Relaxed structures: GaSb/Cd0.625Mg0.375S0.1875Se0.8125 on GaSb(110)

Each layer is strained to the substrate's lattice, and an alloy is one quasirandom cell.

Bulk Cd0.625Mg0.375S0.1875Se0.8125, strained in its (110) plane (10 Cd, 6 Mg, 3 S and 13 Se atoms), relaxed in r2SCAN+rVV10:
32
Lattice="8.6394 0 0 0 12.218 0 0 0 8.3323" pbc="T T T"
Cd 0.011 0.002 1.109
Se 2.193 4.619 1.12
Se 6.451 4.669 1.074
Mg 4.316 6.134 1.058
Cd 0.01 6.167 1.12
Se 2.136 10.611 1.066
Se 6.495 10.661 1.113
Cd 4.3 12.151 1.075
S 0.038 1.57 3.145
Se 4.263 1.572 3.146
Mg 2.079 2.987 3.127
Cd 6.525 2.984 3.13
Se 4.339 7.697 3.118
S 8.635 7.768 3.139
Mg 2.116 9.069 3.128
Mg 6.543 9.126 3.185
Se 2.199 4.62 5.12
Cd 0.021 6.152 5.143
S 6.497 10.652 5.13
Cd 8.594 12.158 5.144
Se 6.452 4.67 5.183
Mg 4.314 6.128 5.159
Se 2.14 10.615 5.188
Cd 4.363 12.09 5.178
Cd 6.464 9.181 7.237
Se 4.323 1.505 7.276
Se 8.635 1.53 7.276
Cd 2.164 3.078 7.281
Cd 6.473 3.07 7.295
Se 4.279 7.621 7.272
Se 0.042 7.706 7.29
Mg 2.18 9.143 7.291

A superlattice of the two layers (20 Cd, 32 Ga, 12 Mg, 6 S, 32 Sb and 26 Se atoms), relaxed in r2SCAN:
128
Lattice="8.6394 0 0 0 12.218 0 0 0 33.9434" pbc="T T T"
Sb 2.168 10.795 1.031
Ga 0.027 0.103 1.105
Ga 4.298 0.114 1.126
Sb 2.16 4.734 1.093
Sb 6.48 4.754 1.111
Ga 0.006 6.247 1.121
Ga 4.315 6.25 1.103
Sb 6.477 10.855 1.097
Sb 0.004 1.735 3.203
Sb 4.319 1.742 3.216
Sb 0.01 7.853 3.227
Sb 4.312 7.854 3.216
Ga 2.159 3.271 3.278
Ga 6.483 3.268 3.277
Ga 2.16 9.401 3.255
Ga 6.482 9.369 3.266
Ga 0 0.205 5.374
Ga 4.321 0.205 5.376
Sb 2.16 4.784 5.435
Sb 6.481 4.782 5.434
Ga 0 6.31 5.382
Ga 4.321 6.309 5.376
Sb 2.161 10.898 5.425
Sb 6.48 10.893 5.424
Sb -0.001 1.729 7.545
Sb 4.321 1.729 7.544
Sb 0 7.84 7.544
Sb 4.32 7.836 7.545
Ga 2.161 3.255 7.593
Ga 6.48 3.256 7.592
Ga 2.161 9.365 7.581
Ga 6.479 9.366 7.586
Ga 0 0.2 9.704
Ga 4.319 0.196 9.697
Sb 6.481 4.786 9.746
Ga 0.001 6.314 9.703
Ga 4.319 6.312 9.711
Sb 2.159 10.89 9.743
Sb 6.48 10.89 9.749
Sb 2.158 4.784 9.752
Sb 4.32 1.729 11.848
Sb -0.001 1.721 11.868
Ga 2.159 3.252 11.917
Ga 6.48 3.252 11.906
Sb 0 7.84 11.861
Sb 4.319 7.844 11.869
Ga 2.159 9.369 11.915
Ga 6.48 9.369 11.923
Ga 4.32 0.219 14.006
Ga 8.638 0.206 14.032
Ga 0 6.311 14.009
Ga 4.32 6.347 14.04
Sb 2.168 4.797 14.074
Sb 6.471 4.798 14.057
Sb 2.166 10.901 14.082
Sb 6.473 10.897 14.096
Sb 4.32 1.679 16.188
Sb 8.638 1.694 16.203
Ga 2.163 3.196 16.188
Ga 6.475 3.196 16.164
Sb 0.002 7.799 16.169
Ga 2.185 9.268 16.174
Ga 6.454 9.266 16.196
Sb 4.317 7.726 16.274
Se 6.467 4.476 18.302
Cd 0.012 6.078 18.326
Se 2.14 10.487 18.346
Cd 0.001 12.138 18.326
Cd 4.318 12.067 18.268
Se 2.167 4.424 18.371
Mg 4.306 5.915 18.433
Se 6.499 10.496 18.371
Mg 2.078 2.763 20.397
Cd 6.531 2.769 20.378
S 8.627 7.574 20.44
Mg 2.1 8.856 20.378
Mg 6.538 8.911 20.447
S 0.041 1.373 20.47
Se 4.264 1.375 20.453
Se 4.329 7.498 20.458
Se 2.199 4.423 22.365
Se 6.444 4.482 22.42
Cd 0.019 5.955 22.434
Se 2.144 10.404 22.434
S 6.496 10.441 22.383
Cd 8.596 11.945 22.445
Mg 4.303 5.926 22.489
Cd 4.367 11.885 22.471
Cd 2.171 2.876 24.528
Cd 6.474 2.881 24.535
Mg 2.176 8.949 24.544
Cd 6.459 8.976 24.497
Se 4.33 1.302 24.568
Se 8.635 1.334 24.563
Se 4.269 7.421 24.582
Se 0.046 7.511 24.576
Se 2.196 4.411 26.706
Se 6.446 4.476 26.655
Mg 4.308 5.928 26.693
Cd 0.015 5.963 26.734
Se 2.142 10.407 26.652
Se 6.497 10.451 26.708
Cd 0.013 12.016 26.726
Cd 4.307 11.954 26.709
Mg 2.085 2.787 28.711
Cd 6.531 2.787 28.704
Mg 2.106 8.854 28.698
S 0.048 1.375 28.759
Se 4.265 1.374 28.787
Se 4.33 7.487 28.751
S 8.632 7.56 28.76
Mg 6.536 8.901 28.766
Se 2.196 4.426 30.682
Se 2.141 10.411 30.737
S 6.507 10.453 30.671
Se 6.451 4.467 30.759
Cd 0.015 5.944 30.769
Mg 4.313 5.899 30.78
Cd 4.374 11.875 30.816
Cd 8.595 11.954 30.756
Mg 2.173 8.97 32.847
Se 4.328 1.342 32.911
Se 8.635 1.357 32.893
Cd 2.164 2.955 32.913
Se 0.02 7.538 32.931
Se 4.3 7.482 32.865
Cd 6.467 9.126 32.885
Cd 6.479 2.956 32.96
